Relaxed structures: Cmcm ScSi(010) on Fm-3m CaF2(110)

3 cells of ScSi(010) on 2 of CaF2(110), with [100] along [1-10]; the film is strained by −1.2% and −3.7% in the plane and +1.1% along its normal. The learned potential PET-MAD placed the film on the substrate, for up to three pairs of terminations. DFT then relaxed up to 6 Å on each side of the interface, with the rest of the substrate held and the rest of the film rigid, and the same atoms of each slab alone.

The interface (20 Ca, 40 F, 18 Sc and 18 Si atoms), relaxed in r2SCAN+rVV10:
96
Lattice="3.8374 0 0 0 10.8537 0 0 0 46.08" pbc="T T F"
F 0.003 1.426 6.918
F 0.003 4 6.926
F 0.003 6.853 6.918
F 0.003 9.427 6.926
Ca 1.921 2.713 7.106
Ca 1.921 8.14 7.106
Ca 0.001 0 8.777
Ca 0.001 5.427 8.777
F 1.921 1.349 8.88
F 1.921 4.078 8.882
F 1.921 6.775 8.88
F 1.921 9.505 8.882
F 0.001 1.355 10.764
Ca 1.919 2.713 10.8
F 0.001 4.071 10.765
F 0.001 6.782 10.764
Ca 1.919 8.14 10.8
F 0.001 9.498 10.765
Ca 0 0 12.694
F 1.919 1.357 12.694
F 1.919 4.07 12.694
Ca 0 5.427 12.694
F 1.919 6.784 12.694
F 1.919 9.497 12.694
F 0 1.357 14.613
Ca 1.919 2.713 14.613
F 0 4.07 14.613
F 0 6.784 14.613
Ca 1.919 8.14 14.613
F 0 9.497 14.613
Ca 0 0 16.531
F 1.919 1.357 16.531
F 1.919 4.07 16.531
Ca 0 5.427 16.531
F 1.919 6.784 16.531
F 1.919 9.497 16.531
F 0 1.357 18.45
Ca 1.919 2.713 18.45
F 0 4.07 18.45
F 0 6.784 18.45
Ca 1.919 8.14 18.45
F 0 9.497 18.45
F 1.919 6.755 20.325
F 1.919 9.528 20.325
Ca 0 0.037 20.357
F 1.919 1.385 20.423
F 1.919 4.044 20.423
Ca 0 5.392 20.357
F 0 6.813 22.18
Ca 1.919 8.142 22.206
F 0 9.472 22.18
F 0 1.36 22.354
F 0 4.071 22.355
Ca 1.919 2.715 22.466
Ca 0 5.607 24.105
F 1.919 6.895 24.145
F 1.919 9.393 24.144
Ca 0 10.679 24.104
F 1.919 1.171 24.359
F 1.919 4.263 24.36
Sc 1.919 8.144 26.215
Sc 1.919 0.993 26.559
Sc 1.919 4.442 26.559
Si 0 6.317 26.99
Si 0 9.972 26.99
Si 0 2.718 27.125
Si 0 8.145 28.566
Si 0 0.895 28.69
Si 0 4.541 28.69
Sc 1.919 6.364 29.199
Sc 1.919 9.925 29.199
Sc 1.919 2.718 29.288
Sc 0 0.909 31.404
Sc 0 4.527 31.404
Sc 0 8.145 31.404
Si 1.919 2.719 32.023
Si 1.919 6.337 32.023
Si 1.919 9.954 32.023
Si 1.919 0.91 33.615
Si 1.919 4.528 33.615
Si 1.919 8.146 33.615
Sc 0 2.718 34.236
Sc 0 6.336 34.236
Sc 0 9.954 34.236
Sc 1.92 0.909 36.362
Sc 1.92 4.527 36.362
Sc 1.92 8.145 36.362
Si 0 2.72 36.997
Si 0 6.337 36.997
Si 0 9.955 36.997
Si 0.002 0.913 38.579
Si 0.002 4.531 38.579
Si 0.002 8.149 38.579
Sc 1.921 2.722 39.094
Sc 1.921 6.34 39.094
Sc 1.921 9.958 39.094

The strained slab of Cmcm ScSi(010) alone (18 Sc and 18 Si atoms), relaxed in r2SCAN+rVV10:
36
Lattice="3.8374 0 0 0 10.8537 0 0 0 25.6" pbc="T T F"
Sc 1.917 0.911 6.525
Sc 1.917 4.529 6.525
Sc 1.917 8.147 6.525
Si 3.835 2.72 6.985
Si 3.835 6.338 6.985
Si 3.835 9.956 6.985
Si 3.835 0.911 8.617
Si 3.835 4.529 8.617
Si 3.835 8.147 8.617
Sc 1.917 2.72 9.209
Sc 1.917 6.338 9.209
Sc 1.917 9.956 9.209
Sc 3.835 0.91 11.385
Sc 3.835 4.528 11.385
Sc 3.835 8.146 11.385
Si 1.916 2.719 12.004
Si 1.916 6.337 12.004
Si 1.916 9.955 12.004
Si 1.916 0.911 13.596
Si 1.916 4.529 13.596
Si 1.916 8.146 13.596
Sc 3.835 2.719 14.216
Sc 3.835 6.337 14.216
Sc 3.835 9.955 14.216
Sc 1.917 0.91 16.343
Sc 1.917 4.528 16.343
Sc 1.917 8.146 16.343
Si 3.835 2.72 16.977
Si 3.835 6.338 16.977
Si 3.835 9.956 16.977
Si 3.837 0.913 18.559
Si 3.837 4.531 18.559
Si 3.837 8.149 18.559
Sc 1.918 2.723 19.075
Sc 1.918 6.341 19.075
Sc 1.918 9.959 19.075
